Relaxed structures from a DFT study of the aqueous cleavage of the Si-C bond of Si(OH)2F-CH3 (a cluster model of a low-k organosilicate) by OH⁻; 3 further explicit waters

They can include metastable forms and fragments. Learned potentials proposed many of the starting structures.

The reactants' complex (1 C, 1 F, 12 H, 6 O and 1 Si atoms, charge -1, singlet), relaxed in B3LYP-D4 in a continuum of water:
21
pbc="F F F"
O -1.147 -0.939 1.243
Si -1.115 0.646 0.772
O 0.324 1.176 0.354
F -2.096 0.701 -0.561
C -2.019 1.622 2.063
O 0.899 -2.417 0.175
O 1.01 0.899 -2.155
O 2.443 -0.254 0.951
O 0.42 -1.733 -2.478
H -0.444 -1.528 0.864
H 1.572 -1.742 0.432
H -2.17 2.663 1.734
H -3.007 1.183 2.277
H -1.445 1.643 3.004
H 0.742 -2.247 -0.784
H 0.72 1.05 -1.196
H 0.466 1.499 -2.686
H 3.134 0.007 0.325
H 1.651 0.335 0.734
H -0.531 -1.806 -2.651
H 0.595 -0.757 -2.417

The products' complex (1 C, 1 F, 12 H, 6 O and 1 Si atoms, charge -1, singlet), relaxed in B3LYP-D4 in a continuum of water:
21
pbc="F F F"
O 1.105 0.831 -0.88
Si -0.031 0.438 -1.898
O 0.068 -1.085 -2.541
F 0.08 1.311 -3.275
C -0.555 -1.937 1.047
O -1.571 0.663 -1.38
O 0.691 1.833 1.486
O -1.967 1.905 1
O 2.915 -0.953 -0.121
H 2.223 -0.294 -0.422
H 0.045 -1.821 -1.913
H -0.198 -0.954 1.383
H -0.699 -2.596 1.915
H -1.509 -1.815 0.515
H -2.241 2.83 0.911
H 0.873 1.431 0.574
H 0.911 1.135 2.12
H -1.723 1.149 -0.529
H -1.015 1.941 1.285
H 2.412 -1.63 0.353
H 0.188 -2.383 0.369

An intermediate (1 C, 1 F, 12 H, 6 O and 1 Si atoms, charge -1, singlet), relaxed in B3LYP-D4 in a continuum of water:
21
pbc="F F F"
O -0.041 0.122 -1.503
Si -0.531 1.045 -0.157
O -1.426 0.33 1.102
F -2.087 1.296 -1.028
C -0.248 2.903 -0.099
O 0.993 0.588 0.611
O -0.776 -2.245 1.945
O 1.814 -1.972 0.863
O 1.212 -2.276 -1.869
H -0.715 0.141 -2.198
H -2.38 0.399 0.951
H -1.187 3.46 0.044
H 0.181 3.233 -1.062
H 0.46 3.2 0.69
H 1.126 1.032 1.46
H -1.048 -1.338 1.673
H 0.148 -2.3 1.615
H 1.701 -2.278 -0.062
H 1.554 -1.012 0.8
H 0.505 -2.917 -2.037
H 0.745 -1.411 -1.741
